Relaxed structures from a DFT study of these cases:
- H in place of one Al atom in the top plane of the Al/Ir-terminated IrAl(110) surface; H sits at the side of the vacancy
- H in place of one Al atom 2.2 Å below the Al/Ir-terminated IrAl(110) surface; H sits at the side of the vacancy
- H in place of one Al atom 4.4 Å below the Al/Ir-terminated IrAl(110) surface; H sits at the side of the vacancy

They can include metastable forms, forms that only their symmetry keeps from distorting, and reference structures, such as a clean host or a free molecule. Many lattices were held, and may come from another functional. Learned potentials proposed many of the starting structures, and made any amorphous part.

A slab (23 Al, 1 H and 24 Ir atoms), relaxed in rev-vdW-DF2 with the first 16 atoms held:
48
Lattice="7.3646 0 0 -2.4549 6.9434 0 0 0 24.1" pbc="T T F"
Al 3.682 0 5.5
Ir 6.137 0.868 5.5
Al 1.227 1.736 5.5
Ir 3.682 2.604 5.5
Al -1.227 3.472 5.5
Ir 1.227 4.34 5.5
Al 3.682 5.207 5.5
Ir -1.227 6.075 5.5
Al 0 0 7.626
Ir 2.455 0.868 7.626
Al 4.91 1.736 7.626
Ir 0 2.604 7.626
Al 2.455 3.472 7.626
Ir 4.91 4.34 7.626
Al 0 5.207 7.626
Ir 2.455 6.075 7.626
Ir 6.133 0.869 9.747
Al 1.226 1.733 9.736
Al 6.136 3.47 9.741
Al 3.682 5.206 9.734
Ir -1.226 6.072 9.747
Al 1.226 6.942 9.741
Ir 3.68 2.603 9.753
Ir 1.227 4.337 9.753
Ir 4.907 4.345 11.849
Ir 2.462 6.074 11.849
Ir 2.447 0.861 11.852
Al 4.893 1.744 11.906
Ir -0.003 2.593 11.852
Al 2.453 3.468 11.905
Al 0.014 5.194 11.906
Al 4.908 6.941 11.881
Ir 6.142 0.856 13.924
Ir -1.24 6.076 13.924
Ir 3.681 2.595 13.964
Al 6.116 3.472 14.009
Ir 1.22 4.334 13.964
Al 1.235 6.923 14.009
Al 1.246 1.761 14.054
Al 3.663 5.179 14.052
Ir 2.467 0.793 15.991
Ir -0.074 2.59 15.991
Ir 4.943 4.394 16.051
Ir 2.496 6.124 16.051
Al 0.025 0.035 16.226
Al 4.887 1.771 16.22
Al 0.041 5.198 16.22
H 3.324 4.7 16.802

A slab (23 Al, 1 H and 24 Ir atoms), relaxed in rev-vdW-DF2 with the first 16 atoms held:
48
Lattice="7.3646 0 0 -2.4549 6.9434 0 0 0 24.1" pbc="T T F"
Al 3.682 0 5.5
Ir 6.137 0.868 5.5
Al 1.227 1.736 5.5
Ir 3.682 2.604 5.5
Al -1.227 3.472 5.5
Ir 1.227 4.34 5.5
Al 3.682 5.207 5.5
Ir -1.227 6.075 5.5
Al 0 0 7.626
Ir 2.455 0.868 7.626
Al 4.91 1.736 7.626
Ir 0 2.604 7.626
Al 2.455 3.472 7.626
Ir 4.91 4.34 7.626
Al 0 5.207 7.626
Ir 2.455 6.075 7.626
Al 3.681 0.004 9.74
Ir 6.136 0.874 9.748
Al 1.229 1.738 9.737
Al -1.224 3.474 9.742
Ir 1.228 4.34 9.748
Al 3.683 5.211 9.734
Ir -1.225 6.078 9.746
Ir 3.684 2.607 9.755
Ir 0.009 2.607 11.849
Ir 4.914 4.351 11.848
Ir 2.46 6.083 11.841
Al 0.003 0.008 11.882
Ir 2.449 0.872 11.857
Al 4.895 1.752 11.913
Al 2.458 3.475 11.905
Al 0.019 5.203 11.904
Ir 6.163 0.889 13.918
Ir -1.229 6.087 13.921
Al 3.693 0.013 14.015
Ir 3.677 2.612 13.981
Al -1.225 3.482 14.01
Ir 1.228 4.354 13.967
Al 3.66 5.202 14.015
Al 1.251 1.765 14.086
Ir 2.445 0.744 16.028
Ir -0.068 2.562 16.047
Ir 4.932 4.417 15.976
Ir 2.509 6.153 15.991
Al 4.89 1.76 16.175
Al 0.046 5.135 16.21
Al 0.018 0.021 16.252
H 0.608 3.302 17.358

A slab (23 Al, 1 H and 24 Ir atoms), relaxed in rev-vdW-DF2 with the first 16 atoms held:
48
Lattice="7.3646 0 0 -2.4549 6.9434 0 0 0 24.1" pbc="T T F"
Al 3.682 0 5.5
Ir 6.137 0.868 5.5
Al 1.227 1.736 5.5
Ir 3.682 2.604 5.5
Al -1.227 3.472 5.5
Ir 1.227 4.34 5.5
Al 3.682 5.207 5.5
Ir -1.227 6.075 5.5
Al 0 0 7.626
Ir 2.455 0.868 7.626
Al 4.91 1.736 7.626
Ir 0 2.604 7.626
Al 2.455 3.472 7.626
Ir 4.91 4.34 7.626
Al 0 5.207 7.626
Ir 2.455 6.075 7.626
Al 3.682 0 9.736
Ir 6.131 0.863 9.735
Ir 3.68 2.597 9.735
Ir 1.229 4.346 9.736
Ir -1.222 6.079 9.736
Al 1.215 1.744 9.76
Al -1.228 3.471 9.753
Al 3.694 5.199 9.76
Ir 2.47 0.857 11.835
Ir 0.006 2.599 11.845
Ir 4.903 4.344 11.845
Ir 2.44 6.086 11.835
Al 0 0 11.879
Al 4.935 1.771 11.908
Al 2.454 3.472 11.879
Al -0.025 5.172 11.908
Ir 6.136 0.868 13.921
Ir 3.682 2.603 13.921
Ir 1.228 4.342 13.922
Ir -1.226 6.077 13.922
Al 3.682 0.001 14.014
Al 1.235 1.731 13.972
Al 3.675 5.214 13.972
H -1.227 3.472 14.962
Ir -0.023 2.621 15.914
Ir 4.933 4.324 15.915
Ir 2.437 0.881 16.017
Ir 2.472 6.064 16.016
Al 0 0.001 16.183
Al 4.894 1.714 16.18
Al 2.455 3.473 16.183
Al 0.016 5.23 16.181

A slab (23 Al, 1 H and 24 Ir atoms), relaxed in rev-vdW-DF2 with the first 16 atoms held:
48
Lattice="7.3646 0 0 -2.4549 6.9434 0 0 0 24.1" pbc="T T F"
Al 3.682 0 5.5
Ir 6.137 0.868 5.5
Al 1.227 1.736 5.5
Ir 3.682 2.604 5.5
Al -1.227 3.472 5.5
Ir 1.227 4.34 5.5
Al 3.682 5.207 5.5
Ir -1.227 6.075 5.5
Al 0 0 7.626
Ir 2.455 0.868 7.626
Al 4.91 1.736 7.626
Ir 0 2.604 7.626
Al 2.455 3.472 7.626
Ir 4.91 4.34 7.626
Al 0 5.207 7.626
Ir 2.455 6.075 7.626
Al 3.682 0 9.739
Ir 6.131 0.872 9.725
Ir 3.67 2.612 9.716
Al -1.228 3.471 9.739
Ir 1.24 4.331 9.716
Ir -1.221 6.071 9.724
Al 1.2 1.696 9.772
Al 3.71 5.247 9.772
Ir 2.463 0.874 11.83
Al 4.916 1.731 11.826
Ir 0.004 2.614 11.83
Ir 4.906 4.329 11.829
Al -0.006 5.212 11.826
Ir 2.447 6.068 11.829
Al 2.455 3.471 11.854
H 0.003 0.004 12.917
Ir 6.141 0.865 13.848
Ir -1.231 6.078 13.848
Ir 3.69 2.598 13.921
Ir 1.221 4.344 13.921
Al 3.682 -0.001 13.969
Al 1.233 1.744 13.959
Al -1.228 3.471 13.969
Al 3.677 5.199 13.959
Ir 2.452 0.867 15.973
Ir 0 2.601 15.973
Ir 4.91 4.343 15.972
Ir 2.458 6.077 15.972
Al 0 0 16.191
Al 4.92 1.729 16.194
Al 2.455 3.472 16.197
Al -0.01 5.215 16.194

A slab (23 Al, 1 H and 24 Ir atoms), relaxed in rev-vdW-DF2 with the first 16 atoms held:
48
Lattice="7.3646 0 0 -2.4549 6.9434 0 0 0 24.1" pbc="T T F"
Al 3.682 0 5.5
Ir 6.137 0.868 5.5
Al 1.227 1.736 5.5
Ir 3.682 2.604 5.5
Al -1.227 3.472 5.5
Ir 1.227 4.34 5.5
Al 3.682 5.207 5.5
Ir -1.227 6.075 5.5
Al 0 0 7.626
Ir 2.455 0.868 7.626
Al 4.91 1.736 7.626
Ir 0 2.604 7.626
Al 2.455 3.472 7.626
Ir 4.91 4.34 7.626
Al 0 5.207 7.626
Ir 2.455 6.075 7.626
Al 3.68 0 9.738
Ir 6.126 0.874 9.718
Ir 3.668 2.61 9.714
Al -1.224 3.471 9.743
Ir 1.241 4.339 9.731
Ir -1.219 6.069 9.727
Al 1.2 1.694 9.777
Al 3.719 5.236 9.751
Ir 2.463 0.856 11.835
Al 4.901 1.754 11.835
Ir 0.006 2.608 11.833
Ir 4.904 4.332 11.832
Ir 2.488 6.063 11.813
Al 2.457 3.456 11.857
Al -0.032 5.21 11.856
H 3.998 6.893 12.418
Ir 6.182 0.849 13.86
Al 1.232 1.702 13.943
Ir 3.689 2.589 13.924
Ir 1.244 4.329 13.912
Ir -1.22 6.067 13.906
Al -1.225 3.472 13.971
Al 3.709 5.187 13.986
Al 1.234 6.933 13.975
Ir 2.459 0.868 15.981
Ir -0.005 2.578 15.959
Ir 4.907 4.315 15.996
Ir 2.456 6.063 15.978
Al 4.917 1.714 16.205
Al 2.446 3.463 16.206
Al -0.018 5.207 16.153
Al -2.449 6.926 16.196
